Relaxed point defects in LiMgAlP2 (Pna21)

Each is one defect in a periodic cell, named by the atoms that it adds and removes. Nearby atoms may have rearranged, and its site needn't be the most stable one. Unless it was free, the lattice is the bulk crystal's, which may come from another functional.

One interstitial P atom (Al12Li12Mg12P25, charge -3), loosely relaxed in r2SCAN:
61
Lattice="-6.9498 0 6.5262 0 -8.3055 6.5262 6.9498 8.3055 6.5262" pbc="T T T"
P 0.502 0.778 2.196
Al -0.554 -1.075 3.157
Li 1.963 3.1 4.727
Li -2.003 1.279 4.985
P -4.404 0.545 5.348
P -0.362 2.961 5.301
P -0.444 -0.881 5.511
P -0.58 -5.397 5.675
P 2.941 1.033 5.806
P 2.813 5.124 5.828
Mg 0.55 -3.129 6.197
Al 0.579 1.108 6.333
Mg -2.721 -0.913 6.5
Al 3.981 3.077 6.53
P -3.43 1.736 7.05
Li 1.768 -1.027 7.66
Li 5.207 5.197 7.798
Li -5.094 -1.097 7.917
Li -1.77 -3.126 8.061
P 0.391 0.941 8.722
P -2.96 -5.111 8.844
P 0.649 -2.953 8.834
P -6.32 -3.02 8.885
P 3.99 3.268 8.929
P 4.137 7.157 8.857
P -2.845 -1.208 9.039
P 4.076 -1.065 9.073
P 0.696 5.228 9.134
Mg -0.432 -5.279 9.339
P -3.062 3.387 9.38
Mg -4.05 1.05 9.478
Mg 2.779 1.076 9.457
Al -4.046 -3.153 9.744
Al -0.514 -1.073 9.674
Mg -0.625 3.074 9.671
Al 3.045 5.297 9.823
Al 2.835 -2.941 9.975
Li 5.128 1.007 11.059
Li 1.854 3.203 11.159
Li -1.789 1.025 11.321
P -4.003 -3.153 12.047
P -0.321 -0.884 12.028
Li -4.836 -5.39 12.062
P -0.63 7.259 12.097
P 2.828 1.19 12.165
P 3.156 5.078 12.194
P -0.597 3.026 12.287
Mg 3.972 -1.012 12.784
Mg 0.691 5.179 12.792
Al -6.501 -7.446 12.916
Mg -2.597 -1.28 12.996
Al 0.551 1.089 12.972
Al 4.064 3.044 13.007
Mg 0.253 -3.257 13.054
Al -2.339 -4.515 13.167
Li 1.687 -1.247 14.358
Li -1.765 -3.102 15.161
P 0.442 0.832 15.304
Mg 2.857 1.001 15.923
Mg -0.474 3.109 16.121
Al -0.498 -1.109 16.3

One interstitial P atom (Al12Li12Mg12P25, charge +2, atomic moments summing to 0.5 μB), relaxed in r2SCAN:
61
Lattice="-6.9498 0 6.5262 0 -8.3055 6.5262 6.9498 8.3055 6.5262" pbc="T T T"
P 0.309 0.961 2.474
Al -0.49 -1.126 3.232
Li -1.697 1.234 4.338
Li 1.694 3.098 4.872
Mg -3.048 -1.102 5.066
P -0.519 -0.972 5.624
P -0.558 -5.296 5.697
P 2.962 5.018 5.74
P -0.708 3.003 5.752
P 2.735 1.081 5.856
P -4.102 0.985 6.112
Mg 0.689 -3.185 6.365
Al 0.386 1.074 6.597
Al 3.931 2.991 6.609
Al 0.395 -7.223 6.673
Li -1.953 -2.579 7.522
P -2.482 0.266 7.488
Li -5.036 -1.107 7.71
Li 5.15 5.149 7.921
Li 1.721 -0.954 7.974
P -2.941 -4.936 8.856
P -6.301 -2.993 8.912
P 0.666 -2.907 9.004
P 0.439 0.947 8.992
P 3.952 3.18 8.967
P -3.124 3.286 8.979
P 4.082 7.115 9.019
P 4.14 -1.108 9.11
P 0.574 5.236 9.069
P -2.859 -0.971 9.301
Mg -0.583 -4.963 9.605
Mg 6.388 3.165 9.597
Mg 2.848 0.996 9.676
Mg -0.728 3.112 9.697
Al 2.87 5.114 9.738
Al -4.079 -3.085 9.756
Mg -4.277 1.106 9.768
Al 2.918 -3.017 9.89
Al -0.411 -1.052 9.946
Li -4.999 -5.52 10.996
Li 5.286 1.068 11.161
Li -1.808 0.99 11.285
Li 1.659 3.022 11.274
P -3.895 -3.263 12.1
P 2.954 5.002 12.142
P -0.465 7.4 12.226
P -0.428 -0.909 12.304
P -0.716 2.986 12.322
P 2.849 1.158 12.399
Mg 4.057 -1.078 12.747
Mg 0.539 5.141 12.823
Mg 0.536 -3.201 12.952
Mg -2.853 -1.037 12.969
Al 4.114 3.126 13.004
Al -2.954 -5.199 13.139
Al 0.461 1.119 13.167
Li 1.578 -1.164 14.437
Li -1.79 -3.095 14.654
Mg 3.024 1.109 15.066
P 0.56 0.92 15.538
Al -0.483 -1.088 16.389

One interstitial P atom (Al12Li12Mg12P25, charge -2, atomic moments summing to 0.3 μB), loosely relaxed in r2SCAN:
61
Lattice="-6.9498 0 6.5262 0 -8.3055 6.5262 6.9498 8.3055 6.5262" pbc="T T T"
P 0.475 0.811 2.259
Al -0.557 -1.075 3.204
Li 1.892 3.127 4.67
Li -2.011 1.224 5.028
P -4.479 0.442 5.283
P -0.434 2.996 5.466
P -0.451 -0.896 5.563
P -0.576 -5.402 5.696
P 2.917 1.099 5.703
P 2.901 5.083 5.721
Mg 0.577 -3.16 6.251
Al 0.575 1.095 6.386
Mg -2.772 -0.989 6.474
Al 3.994 3.068 6.518
P -3.557 1.617 6.953
Li 1.726 -1.054 7.758
Li 5.232 5.206 7.804
Li -5.124 -1.07 7.991
Li -1.753 -3.131 8.051
P 0.41 0.921 8.77
P -2.974 -5.09 8.872
P -6.308 -3.014 8.939
P 0.659 -2.997 8.896
P 3.982 3.254 8.905
P 4.137 7.141 8.865
P -2.834 -1.205 9.048
P 4.105 -1.028 9.031
P -2.95 3.439 9.13
P 0.707 5.266 9.065
Mg -4.03 1.085 9.421
Mg -0.504 -5.272 9.451
Mg 2.788 1.071 9.52
Al -0.51 -1.1 9.707
Mg -0.562 3.123 9.665
Al -4.028 -3.128 9.79
Al 3.042 5.274 9.801
Al 2.914 -2.94 9.882
Li 5.146 0.997 11.087
Li -1.738 1.035 11.237
Li 1.853 3.174 11.212
Li -4.876 -5.433 11.888
P -3.96 -3.152 12.115
P -0.357 -0.889 12.063
P -0.63 7.242 12.124
P 2.83 1.162 12.208
P 3.145 5.037 12.177
P -0.6 3.031 12.266
Mg 3.977 -1.036 12.797
Mg 0.708 5.174 12.843
Mg -2.704 -1.099 12.921
Al -6.506 -7.443 12.958
Mg 0.431 -3.197 12.963
Al 0.534 1.091 12.989
Al 4.069 3.029 13.026
Al -2.473 -4.666 13.195
Li 1.693 -1.148 14.418
Li -1.673 -2.996 15.011
P 0.441 0.868 15.324
Mg 2.874 1.009 15.886
Mg -0.499 3.123 16.146
Al -0.478 -1.085 16.322

One interstitial Mg atom (Al12Li12Mg13P24, charge +2), relaxed in r2SCAN:
61
Lattice="-6.9498 0 6.5262 0 -8.3055 6.5262 6.9498 8.3055 6.5262" pbc="T T T"
P 0.619 0.909 2.386
Al -0.54 -1.098 3.101
Li 2.095 2.775 4.338
Li -1.585 1.214 4.47
Mg -2.887 -1.052 5.419
P -0.351 -0.869 5.515
P -0.591 3.074 5.64
P 3.086 5.01 5.634
P -0.613 -5.281 5.723
P 2.797 1.069 6.011
Mg 0.635 -3.141 6.372
Al 0.436 1.187 6.602
Al 4.002 3.036 6.58
Li -5.104 -1.28 7.626
Li -1.911 -2.912 7.716
Li 1.722 -0.929 7.909
Li 5.107 5.194 7.926
Mg -3.801 1.122 8.278
P -2.997 3.389 8.796
P -2.921 -5.058 8.867
P -6.3 -3.029 8.933
P 0.673 -2.913 8.941
P 0.363 0.932 8.941
P 3.922 3.234 8.941
P 0.666 5.284 9.026
P -2.883 -1.075 9.087
P 4.164 -1.087 9.128
P 4.089 7.19 9.059
Mg -0.495 -5.046 9.517
Mg 2.801 1.019 9.62
Mg 6.333 3.149 9.595
Mg -0.642 3.157 9.642
Al -3.967 -3.125 9.685
Al 2.94 -2.986 9.809
Al -0.532 -1.091 9.839
Al 2.926 5.192 9.801
Mg -4.892 -0.547 10.778
Li -1.972 1.003 11.061
Li 5.236 1.045 11.122
Li -5.233 -5.134 11.211
Li 1.731 3.057 11.223
P -3.947 -3.086 12.059
P -4.048 -7.059 12.232
P -0.397 -0.953 12.202
P -0.692 2.945 12.236
P 2.992 5.029 12.19
P -0.396 7.406 12.223
P 2.832 1.133 12.282
Mg 4.096 -1.017 12.784
Mg 0.529 5.084 12.804
Al -2.854 -5.027 12.913
Mg 0.703 -3.204 12.854
Al -6.402 -7.194 13.03
Al 0.502 1.075 13.046
Al 4.033 3.028 13.033
Mg -2.697 -0.963 13.098
Li 1.649 -1.046 14.414
Li -1.618 -3.009 14.614
P 0.437 0.923 15.432
Mg 2.84 1.097 15.995
Al -0.455 -1.086 16.38

One interstitial Al atom (Al13Li12Mg12P24, charge +3), loosely relaxed in r2SCAN:
61
Lattice="-6.9498 0 6.5262 0 -8.3055 6.5262 6.9498 8.3055 6.5262" pbc="T T T"
P 0.362 0.957 2.491
Al -0.566 -1.073 3.228
Li -1.808 1.322 4.397
Li 1.803 3.182 4.646
Mg -3.204 -1.042 4.966
P -0.54 -5.315 5.704
P -0.597 -0.905 5.724
P -0.637 3.052 5.678
P 3.04 5.051 5.731
P 2.831 1.102 5.767
P -3.885 1.035 6.208
Mg 0.674 -3.23 6.405
Al 0.56 1.151 6.381
Al 3.968 3.016 6.581
Al 0.488 -7.205 6.682
Al -1.941 0.139 7.463
Li -2.059 -2.8 7.588
Li -5.012 -1.046 7.802
Li 1.695 -1.023 7.874
Li 5.126 5.15 7.886
P -2.957 -4.934 8.839
P 0.132 0.901 8.765
P 0.725 -2.951 9.032
P -6.316 -2.94 8.993
P 3.925 3.152 8.95
P -3.073 3.315 8.973
P 0.589 5.266 9.037
P 4.068 7.124 8.979
P 4.135 -1.041 9.091
P -2.779 -1.071 9.278
Mg -0.579 -4.995 9.549
Mg 2.72 1.01 9.622
Mg 6.393 3.194 9.613
Mg -4.18 1.07 9.674
Mg -0.706 3.19 9.73
Al 2.869 5.101 9.716
Al -4.068 -3.072 9.805
Al 2.987 -2.971 9.887
Al -0.448 -1.181 9.965
Li -4.958 -5.601 11.05
Li 5.269 1.085 11.067
Li -1.735 0.994 11.263
Li 1.682 3.099 11.384
P -3.911 -3.247 12.144
P 2.998 5.015 12.131
P -0.379 7.437 12.213
P -0.37 -0.898 12.298
P 2.839 1.157 12.34
P -0.669 3.019 12.331
Mg 4.126 -1.039 12.715
Mg 0.613 -3.198 12.927
Mg -2.806 -1.039 12.926
Mg 0.59 5.187 12.896
Al 4.127 3.096 12.974
Al -2.878 -5.122 13.133
Al 0.475 1.136 13.173
Li 1.597 -1.145 14.386
Li -1.745 -3.033 14.656
Mg 3.012 1.126 15.038
P 0.565 0.953 15.534
Al -0.452 -1.052 16.378

One interstitial Al atom (Al13Li12Mg12P24, charge +2, atomic moments summing to 0.3 μB), loosely relaxed in r2SCAN:
61
Lattice="-6.9498 0 6.5262 0 -8.3055 6.5262 6.9498 8.3055 6.5262" pbc="T T T"
P 0.349 0.96 2.459
Al -0.551 -1.068 3.254
Li -1.828 1.323 4.376
Li 1.778 3.138 4.715
Mg -3.198 -1.067 4.983
P -0.556 -5.287 5.71
P -0.646 -0.898 5.732
P -0.656 3.043 5.694
P 3.026 5.027 5.722
P 2.797 1.088 5.803
P -4.045 1.039 6.052
Mg 0.68 -3.184 6.39
Al 0.498 1.146 6.506
Al 0.483 -7.204 6.631
Al 3.974 3.001 6.582
Al -2.069 0.336 7.416
Li -2.048 -2.701 7.514
Li -5 -1.014 7.788
Li 5.151 5.155 7.9
Li 1.754 -0.982 7.952
P -2.955 -4.92 8.854
P 0.362 0.923 8.902
P 3.972 3.159 8.944
P -6.286 -2.929 9
P 0.72 -2.933 9.017
P -3.067 3.252 8.98
P 0.594 5.253 9.013
P 4.071 7.113 8.986
P 4.164 -1.096 9.086
P -2.774 -1.018 9.226
Mg -0.569 -4.984 9.551
Mg 6.41 3.205 9.62
Mg -4.218 1.043 9.731
Mg 2.813 0.994 9.663
Mg -0.672 3.148 9.694
Al 2.87 5.083 9.702
Al -4.026 -3.03 9.82
Al 2.982 -3.019 9.874
Al -0.424 -1.112 9.931
Li -4.959 -5.561 11.005
Li 5.307 1.082 11.107
Li -1.75 1 11.236
Li 1.671 3.043 11.354
P 2.974 4.987 12.11
P -3.886 -3.26 12.16
P -0.409 7.413 12.209
P -0.381 -0.89 12.281
P -0.671 3.018 12.316
P 2.859 1.15 12.386
Mg 4.109 -1.061 12.727
Mg 0.59 -3.187 12.896
Mg -2.806 -1.041 12.93
Mg 0.593 5.176 12.901
Al 4.123 3.106 12.995
Al -2.912 -5.218 13.139
Al 0.473 1.133 13.164
Li 1.594 -1.143 14.39
Li -1.764 -3.098 14.611
Mg 3.012 1.124 15.075
P 0.553 0.943 15.525
Al -0.456 -1.082 16.372

P in place of one Li atom (Al12Li11Mg12P25, charge +2), relaxed in r2SCAN:
60
Lattice="-6.9498 0 6.5262 0 -8.3055 6.5262 6.9498 8.3055 6.5262" pbc="T T T"
P 0.51 0.917 2.395
Al -0.476 -1.091 3.235
Li -1.72 1.03 4.548
Li 1.798 3.057 4.494
P -0.415 -0.942 5.61
P 3.011 5.118 5.619
P -0.645 -5.286 5.738
P -4.112 1.133 5.74
P 3.012 1.15 5.679
P -0.631 3.005 5.653
Mg -2.854 -1.026 6.271
Mg 0.655 -3.175 6.372
Al 0.317 1.065 6.545
Al 3.91 3.164 6.599
Li -1.798 -3.161 7.862
Li -5.223 -1.026 7.923
Li 1.667 -1.045 7.943
Li 5.198 5.246 8.052
P 0.488 0.927 8.843
P -3.051 -5.116 8.874
P -6.326 -3.04 8.935
P -2.857 -1.201 8.902
P -3.097 3.305 8.862
P 3.898 3.261 8.926
P 0.608 -2.991 9.007
P 4.112 -1.131 8.954
P 4.121 7.199 9.031
P 0.604 5.248 9.06
Mg -0.632 -5.172 9.52
Mg -3.944 0.997 9.503
Mg -4.132 -7.297 9.644
Al -0.597 -1.048 9.647
Mg 2.883 0.993 9.562
Mg -0.726 3.03 9.571
Mg 6.32 3.144 9.631
Al -4.005 -3.111 9.723
Al 2.904 -3.01 9.761
Al 2.961 5.269 9.82
Li 1.785 3.102 11.086
Li -5.198 -5.214 11.221
Li 5.253 1.045 11.234
P -1.789 1.101 11.339
P -0.588 -0.675 12.029
P -3.916 -3.265 12.092
P 2.832 1.119 12.201
P 3.014 5.024 12.16
P -0.459 7.411 12.169
P -0.709 2.89 12.258
Mg 0.63 5.229 12.835
Mg -2.915 -1.117 12.896
Mg 4.11 -0.979 12.93
Al -2.966 -5.243 13.026
Mg 0.709 -3.374 13.044
Al 3.981 3.02 13.041
Al -6.415 -7.195 13.076
Al 0.643 1.11 13.118
Li -1.764 -3.126 14.58
Li 1.764 -1.098 14.615
P 0.427 0.886 15.433
Al -0.555 -1.106 16.329

P in place of one Li atom (Al12Li11Mg12P25, charge -2), loosely relaxed in r2SCAN:
60
Lattice="-6.9498 0 6.5262 0 -8.3055 6.5262 6.9498 8.3055 6.5262" pbc="T T T"
P 0.53 0.951 2.363
Al -0.533 -1.062 3.206
Li -1.743 1.063 4.563
Li 1.795 2.648 4.97
P -0.583 -0.949 5.562
P -0.689 2.993 5.642
P 3.098 4.929 5.585
P -0.59 -5.288 5.676
Mg -2.943 -1.012 6.232
Mg 0.666 -3.071 6.304
Al 4.235 3.008 6.426
Al 0.101 1.018 6.701
P 2.369 1.013 6.764
Li -1.762 -3.109 7.728
Li 5.307 5.218 7.78
Li -5.221 -1.015 8.091
Li 1.677 -0.975 8.053
P -3.004 3.401 8.699
P -3.007 -5.082 8.823
P -2.813 -1.197 8.823
P 4.071 3.298 8.819
P 0.612 -2.959 8.947
P 4.132 7.196 8.86
P -6.274 -2.982 8.991
P 4.181 -1.148 9.106
P 0.247 0.915 9.07
P 0.696 5.158 9.079
Mg -3.857 1.114 9.213
Mg 2.847 1.106 9.34
Mg -0.562 -5.117 9.556
Al -3.959 -3.045 9.691
Al 3.056 5.234 9.708
Al 2.914 -3.074 9.763
Al -0.615 -1.1 9.924
Mg -0.849 3.034 9.911
Li 5.251 1.01 11.049
Li 1.728 3.146 11.096
Li -5.166 -5.122 11.184
P -3.173 1.18 11.595
P -3.9 -3.122 12.047
P 2.859 1.128 12.117
P 3.154 5.031 12.066
P -4.101 -7.093 12.203
P -0.38 7.384 12.196
P -0.299 -1.117 12.289
P -0.386 3.122 12.414
Mg 4.073 -1.054 12.698
Al -2.935 -5.096 12.904
Mg -2.746 -0.903 12.935
Mg 0.829 5.215 12.895
Al -6.396 -7.19 13.03
Mg 0.756 -3.356 12.966
Al 0.54 1.018 12.98
Al 4.025 3.003 12.966
Li 1.651 -1.133 14.416
Li -1.608 -3.017 14.484
P 0.449 0.835 15.391
Mg -0.525 3.131 16.04
Mg 2.834 1.004 16.055
Al -0.45 -1.185 16.362

P in place of one Li atom (Al12Li11Mg12P25, charge +1, atomic moments summing to 0.5 μB), relaxed in r2SCAN:
60
Lattice="-6.9498 0 6.5262 0 -8.3055 6.5262 6.9498 8.3055 6.5262" pbc="T T T"
P 0.523 0.934 2.407
Al -0.512 -1.065 3.24
Li 1.73 3.053 4.537
Li -1.742 1.061 4.653
P -0.474 -0.908 5.609
P 3.012 5.081 5.604
P -0.64 -5.303 5.716
P -4.13 1.141 5.719
P -0.698 3.055 5.674
P 2.735 1.138 5.786
Mg 0.605 -3.142 6.309
Mg -2.873 -1.004 6.312
Al 0.417 1.124 6.489
Al 3.867 3.068 6.569
Li 1.661 -1.021 7.803
Li -1.799 -3.139 7.88
Li 5.184 5.228 7.959
Li -5.186 -0.984 8.053
P 0.473 0.916 8.821
P -3.067 -5.104 8.856
P -6.329 -3.016 8.946
P 0.609 -2.997 8.948
P -2.848 -1.19 8.938
P 4.121 -1.146 8.946
P -3.109 3.27 8.873
P 3.909 3.256 8.91
P 4.107 7.192 8.977
P 0.609 5.218 9.07
Mg -0.652 -5.16 9.54
Mg 2.865 0.985 9.51
Mg -4.121 -7.301 9.63
Al -0.556 -1.05 9.64
Mg -0.743 2.983 9.594
Mg 6.326 3.149 9.606
Al -4.004 -3.1 9.747
Al 2.895 -3.033 9.742
Mg -3.917 0.978 9.712
Al 2.978 5.263 9.797
Li 1.786 3.126 11.043
Li -5.202 -5.204 11.238
Li 5.26 1.035 11.178
P -1.538 1.028 11.451
P -0.427 -0.807 12.041
P -3.937 -3.227 12.117
P 3.05 5.044 12.14
P 2.844 1.143 12.172
P -0.472 7.396 12.168
P -0.67 2.914 12.302
Mg -2.875 -1.01 12.847
Mg 4.075 -0.994 12.873
Mg 0.689 5.245 12.856
Al -3 -5.226 13.034
Mg 0.702 -3.352 13.035
Al 3.996 3.037 13.019
Al -6.418 -7.211 13.082
Al 0.683 1.103 13.125
Li -1.774 -3.153 14.548
Li 1.743 -1.118 14.614
P 0.427 0.869 15.433
Al -0.559 -1.139 16.328

P in place of one Li atom (Al12Li11Mg12P25, charge -1, atomic moments summing to 0.5 μB), loosely relaxed in r2SCAN:
60
Lattice="-6.9498 0 6.5262 0 -8.3055 6.5262 6.9498 8.3055 6.5262" pbc="T T T"
P 0.517 0.954 2.361
Al -0.52 -1.057 3.226
Li -1.736 1.088 4.558
Li 1.764 2.655 4.853
P -0.513 -0.9 5.594
P -0.691 3.036 5.634
P 3.097 4.917 5.562
P -0.602 -5.293 5.669
Mg -2.905 -0.999 6.245
Mg 0.649 -3.093 6.307
Al 4.252 3.039 6.41
P 2.419 1.035 6.693
Al 0.089 1.104 6.72
Li -1.778 -3.106 7.763
Li 5.303 5.232 7.827
Li 1.678 -0.993 8.015
Li -5.235 -1.03 8.08
P -2.983 3.412 8.701
P -3.022 -5.076 8.843
P 3.994 3.251 8.802
P 0.61 -2.964 8.938
P -2.823 -1.174 8.856
P 4.133 7.184 8.895
P -6.296 -2.996 9.005
P 4.177 -1.153 9.081
P 0.28 0.911 9.061
Mg -3.883 1.147 9.095
P 0.694 5.165 9.077
Mg 2.846 1.034 9.432
Mg -0.577 -5.115 9.533
Al 2.91 -3.072 9.742
Al -3.976 -3.04 9.709
Al 3.035 5.232 9.722
Al -0.603 -1.106 9.91
Mg -0.808 3.051 9.87
Li 5.261 0.995 11.088
Li 1.751 3.132 11.103
Li -5.182 -5.128 11.178
P -3.203 1.144 11.542
P -3.912 -3.108 12.062
P 3.158 5.033 12.084
P -4.095 -7.092 12.225
P 2.867 1.119 12.152
P -0.385 7.373 12.2
P -0.268 -1.106 12.267
P -0.407 3.084 12.391
Mg 4.082 -1.064 12.732
Al -2.942 -5.082 12.905
Mg -2.679 -0.932 12.94
Mg 0.808 5.199 12.896
Al -6.403 -7.194 13.028
Mg 0.765 -3.34 12.962
Al 0.555 1.008 12.996
Al 4.029 3.003 12.989
Li 1.655 -1.126 14.438
Li -1.594 -3.033 14.492
P 0.446 0.836 15.401
Mg -0.569 3.108 16.042
Mg 2.831 1.001 16.073
Al -0.454 -1.181 16.365

P in place of one Mg atom (Al12Li12Mg11P25, charge +3), relaxed in r2SCAN:
60
Lattice="-6.9498 0 6.5262 0 -8.3055 6.5262 6.9498 8.3055 6.5262" pbc="T T T"
P 0.428 0.9 2.44
Al -0.498 -1.19 3.208
Li -1.827 1.143 4.36
Li 1.841 3.053 4.688
P 3.029 5.068 5.649
P -0.283 -1.219 5.669
P -4.096 1.112 5.734
P -0.674 2.95 5.674
P -0.487 -4.999 5.821
P 2.845 1.096 5.773
P 0.66 -3.147 6.436
Mg -2.798 -1.011 6.352
Al 0.565 1.071 6.534
Al 4.004 3.032 6.554
Li -5.243 -1.047 7.786
Li -1.851 -3.121 7.928
Li 1.837 -0.956 7.911
Li 5.113 5.199 7.924
P 0.658 -3.032 8.719
P -6.324 -3.02 8.843
P 0.417 0.897 8.868
P -3.046 3.218 8.928
P 3.918 3.235 8.945
P -3.063 -5.072 9.002
P -2.864 -1.163 9
P 4.129 -1.128 8.999
P 4.139 7.179 9.036
P 0.645 5.277 9.076
Mg -0.606 -5.161 9.557
Mg -4.114 0.956 9.646
Mg 2.813 1.018 9.612
Mg -0.63 3.116 9.647
Al -4.12 -3.042 9.729
Al -0.567 -1.075 9.682
Al 3.056 -3.063 9.807
Al 2.983 5.254 9.832
Li -5.132 -5.276 11.079
Li 5.177 1.121 11.071
Li -1.71 1.026 11.196
Li 1.78 3.151 11.208
P -0.385 -1.008 12.068
P -4.167 -3.223 12.22
P 3.016 5.122 12.203
P 2.873 1.188 12.255
P -0.646 2.996 12.253
Mg 0.544 5.239 12.706
Mg -2.761 -1 12.905
Mg 4.121 -0.947 12.883
Mg 0.638 -3.247 12.951
Al 0.54 1.074 12.997
Al -6.354 -7.113 13.13
Al -2.983 -5.303 13.11
Al 3.866 3.136 13.153
Li 1.685 -1.106 14.438
Li -1.687 -3.117 14.634
P 0.412 0.9 15.369
Mg -0.577 3.167 15.949
Mg 2.772 0.942 16.094
Al -0.507 -1.065 16.333
P -0.45 -0.727 18.682

P in place of one Mg atom (Al12Li12Mg11P25, charge +1), relaxed in r2SCAN:
60
Lattice="-6.9498 0 6.5262 0 -8.3055 6.5262 6.9498 8.3055 6.5262" pbc="T T T"
P 0.459 0.834 2.405
Al -0.485 -1.162 3.311
Li -1.804 1.279 4.251
Li 1.829 3.082 4.625
P -0.692 3.081 5.567
P 3.003 5.063 5.577
P -0.272 -0.904 5.711
P 2.85 1.149 5.727
P -0.76 -5.504 5.818
Mg -2.86 -0.971 6.236
P 0.78 -2.799 6.387
Al 0.526 1.246 6.495
Al 4.007 3.081 6.509
Li -1.808 -3.183 7.58
Li 1.849 -0.805 7.813
Li -5.237 -1.136 7.949
Li 5.238 5.181 8.092
P 0.724 -2.898 8.679
P 0.449 0.994 8.849
P -3.009 -5.094 8.948
P -2.839 -1.185 8.887
P -3.042 3.242 8.892
P 3.896 3.255 8.887
P 4.156 -1.104 8.994
P 0.655 5.268 8.969
P -6.311 -3.113 9.097
P 4.122 7.197 9.121
Mg -0.52 -5.143 9.267
Al -0.552 -1.025 9.597
Mg -4.079 0.948 9.587
Mg 2.855 1.025 9.647
Mg -0.632 3.187 9.648
Al 3.015 -3.02 9.743
Mg 6.259 3.031 9.729
Al -3.988 -3.085 9.779
Al 2.953 5.227 9.835
Li -1.68 1.058 11.141
Li 1.768 3.068 11.237
Li 5.186 0.845 11.301
Li -5.451 -4.983 11.566
P -0.418 -0.971 11.986
P -4.166 -7.115 12.247
P -3.943 -3.054 12.242
P 3.068 5.008 12.208
P -0.439 7.23 12.206
P 2.789 1.045 12.286
P -0.629 2.977 12.253
Mg 0.623 -3.159 12.862
Mg -2.707 -0.891 12.928
Mg 4.109 -1.071 12.962
Al 0.491 1.008 13.002
Mg 0.66 5.044 12.961
Al -6.486 -7.346 13.069
Al -2.979 -5.233 13.056
Al 3.948 2.926 13.096
Li -1.746 -3.096 14.49
Li 1.731 -1.045 14.524
P 0.355 0.848 15.376
Mg 2.684 1.078 16.174
Al -0.498 -1.155 16.346

P in place of one Mg atom (Al12Li12Mg11P25, charge +2, atomic moments summing to 0.5 μB), loosely relaxed in r2SCAN:
60
Lattice="-6.9498 0 6.5262 0 -8.3055 6.5262 6.9498 8.3055 6.5262" pbc="T T T"
P 0.435 0.893 2.418
Al -0.501 -1.155 3.247
Li -1.787 1.146 4.436
Li 1.824 3.07 4.677
P 3.018 5.063 5.612
P -0.302 -1.027 5.676
P -4.115 1.124 5.726
P -0.691 3.03 5.651
P -0.59 -5.225 5.793
P 2.842 1.117 5.756
Mg -2.814 -0.999 6.322
P 0.657 -3.049 6.419
Al 0.535 1.145 6.514
Al 4.004 3.051 6.533
Li -1.862 -3.125 7.855
Li -5.242 -1.066 7.853
Li 1.817 -0.909 7.855
Li 5.167 5.192 7.957
P 0.677 -2.992 8.722
P -6.33 -3.043 8.946
P 0.436 0.935 8.859
P -3.041 3.22 8.917
P 3.901 3.245 8.915
P -3.051 -5.074 8.967
P -2.86 -1.165 8.98
P 4.137 -1.13 8.979
P 0.652 5.28 9.02
P 4.133 7.18 9.038
Mg -0.602 -5.153 9.509
Mg -4.111 0.961 9.633
Mg 2.837 1.011 9.618
Mg -0.621 3.144 9.642
Mg 6.314 3.145 9.587
Al -0.555 -1.05 9.658
Al -4.082 -3.058 9.752
Al 3.034 -3.054 9.774
Al 2.971 5.252 9.82
Li -5.194 -5.235 11.178
Li -1.708 1.046 11.189
Li 5.218 1.017 11.163
Li 1.799 3.121 11.212
P -0.398 -0.975 12.047
P -4.113 -3.192 12.231
P -0.636 3 12.248
P 3.052 5.078 12.196
P -0.439 7.427 12.171
P 2.852 1.138 12.262
Mg 0.61 5.157 12.825
Mg 0.633 -3.193 12.911
Mg -2.76 -0.983 12.893
Mg 4.115 -1 12.889
Al 0.525 1.073 13.012
Al -6.409 -7.208 13.095
Al -2.993 -5.281 13.095
Al 3.952 3.061 13.103
Li 1.693 -1.067 14.447
Li -1.707 -3.127 14.57
P 0.398 0.9 15.39
Mg 2.776 0.976 16.11
Al -0.501 -1.1 16.328

P in place of one Al atom (Al11Li12Mg12P25, charge +1, atomic moments summing to 0.5 μB), relaxed in r2SCAN:
60
Lattice="-6.9498 0 6.5262 0 -8.3055 6.5262 6.9498 8.3055 6.5262" pbc="T T T"
P 0.349 0.904 2.254
Al -0.562 -1.155 3.234
Li -1.612 1.053 4.644
Li 1.791 3.157 4.681
P -0.388 -0.924 5.599
P 3.069 5.079 5.645
P -4.019 1.131 5.686
P 2.828 1.144 5.673
P -0.591 3.033 5.716
P -0.66 -5.408 5.771
Mg -2.795 -0.986 6.32
Mg 0.666 -3.186 6.359
P 0.412 -7.237 6.538
Al 0.542 1.105 6.507
Al 3.996 3.044 6.515
Li -1.8 -3.095 7.938
Li -5.191 -1.065 7.933
Li 1.691 -1.042 7.908
Li 5.157 5.157 7.912
P -3.053 -5.062 8.925
P 0.407 0.91 8.872
P 3.912 3.209 8.903
P -3.047 3.265 8.88
P -6.306 -3.039 9.003
P 0.643 -3.014 8.982
P -2.837 -1.119 8.971
P 4.127 -1.103 9.004
P 0.635 5.304 9.04
P 4.113 7.138 8.976
Mg -4.114 1.038 9.528
Mg -4.063 -7.333 9.624
Mg -0.649 -5.107 9.627
Mg 2.789 0.998 9.593
Mg 6.338 3.099 9.552
Mg -0.644 3.15 9.601
Al -3.983 -3.031 9.806
Al 2.965 -3.033 9.793
Al -0.526 -1.099 9.786
Al 2.962 5.225 9.788
Li -5.114 -5.203 11.116
Li 5.117 1.043 11.092
Li -1.716 1.048 11.174
Li 1.755 3.112 11.188
P -3.891 -3.239 12.167
P -0.442 -0.911 12.162
P 3.083 5.057 12.162
P -0.455 7.471 12.219
P 2.807 1.131 12.252
P -0.635 3.032 12.252
Mg 0.651 -3.134 12.885
Mg -2.842 -0.984 12.867
Mg 4.069 -0.983 12.893
Mg 0.68 5.135 12.903
Al -2.92 -5.253 13.029
Al 0.508 1.094 13.041
Al 3.935 3.025 13.095
Li -1.769 -3.083 14.472
Li 1.709 -1.047 14.461
P 0.479 0.913 15.419
Al -0.506 -1.053 16.298
